Relaxed point defects in YS2Cu (P3m1)

Each is one defect in a periodic cell, named by the atoms that it adds and removes. Nearby atoms may have rearranged, and its site needn't be the most stable one. Unless it was free, the lattice is the bulk crystal's, which may come from another functional.

One Cu vacancy (Cu17S36Y18), relaxed in r2SCAN:
71
Lattice="-11.7322 0 0 5.8661 -10.1604 0 -17.5983 10.1604 12.2315" pbc="T T T"
Y -3.911 -6.793 0.013
Y -11.715 0.01 0.013
Y -7.838 0.01 0.013
S -5.933 -7.864 1.577
S -1.888 -7.864 1.577
S 1.955 -7.899 1.613
S -7.825 -4.517 1.613
S -3.911 -4.509 1.642
S 0.003 -4.517 1.613
S -9.777 -1.207 1.577
S -5.861 -1.132 1.642
S -1.961 -1.132 1.642
Cu -5.872 -5.662 2.346
Cu -1.949 -5.662 2.346
Cu -9.777 -5.645 2.34
Cu -11.714 -2.254 2.346
Cu -7.84 -2.254 2.346
Cu -13.675 1.143 2.346
Cu -5.878 1.143 2.346
Cu -3.911 -2.258 2.355
S -9.777 -5.645 4.63
S -5.873 -5.639 4.632
S -1.948 -5.639 4.632
S -11.733 -2.267 4.632
S -7.82 -2.267 4.632
S -3.911 -2.258 4.638
S -13.696 1.132 4.632
S -9.777 1.129 4.647
S -5.858 1.132 4.632
Y -11.702 0.017 6.035
Y -7.851 0.017 6.035
Y -9.777 3.352 6.035
Y -13.688 -3.387 6.069
Y -9.777 -3.384 6.063
Y -5.866 -3.387 6.069
Y -15.643 -0.001 6.069
Y -17.601 3.385 6.063
Y -13.685 3.385 6.063
S -17.6 -1.128 7.735
S -13.686 -1.128 7.735
S -9.777 -1.131 7.748
S -19.552 2.259 7.748
S -15.643 2.255 7.74
S -11.734 2.259 7.748
S -21.509 5.643 7.735
S -17.601 5.646 7.74
S -13.685 5.646 7.74
Cu -15.643 4.516 8.442
Cu -15.643 -2.258 8.469
Cu -11.735 -2.255 8.472
Cu -7.819 -2.255 8.472
Cu -17.6 1.125 8.472
Cu -13.686 1.125 8.472
Cu -9.777 1.129 8.499
Cu -19.558 4.516 8.472
Cu -11.728 4.516 8.472
S -15.643 4.516 10.712
S -21.509 1.129 10.779
S -17.608 1.104 10.752
S -13.678 1.104 10.752
S -23.438 4.52 10.752
S -19.581 4.52 10.752
S -25.403 7.924 10.752
S -21.509 7.903 10.753
S -17.615 7.924 10.752
Y -15.643 0.002 12.183
Y -17.6 3.386 12.154
Y -13.686 3.386 12.154
Y -23.466 6.772 12.183
Y -19.552 6.772 12.183
Y -15.643 6.775 12.154
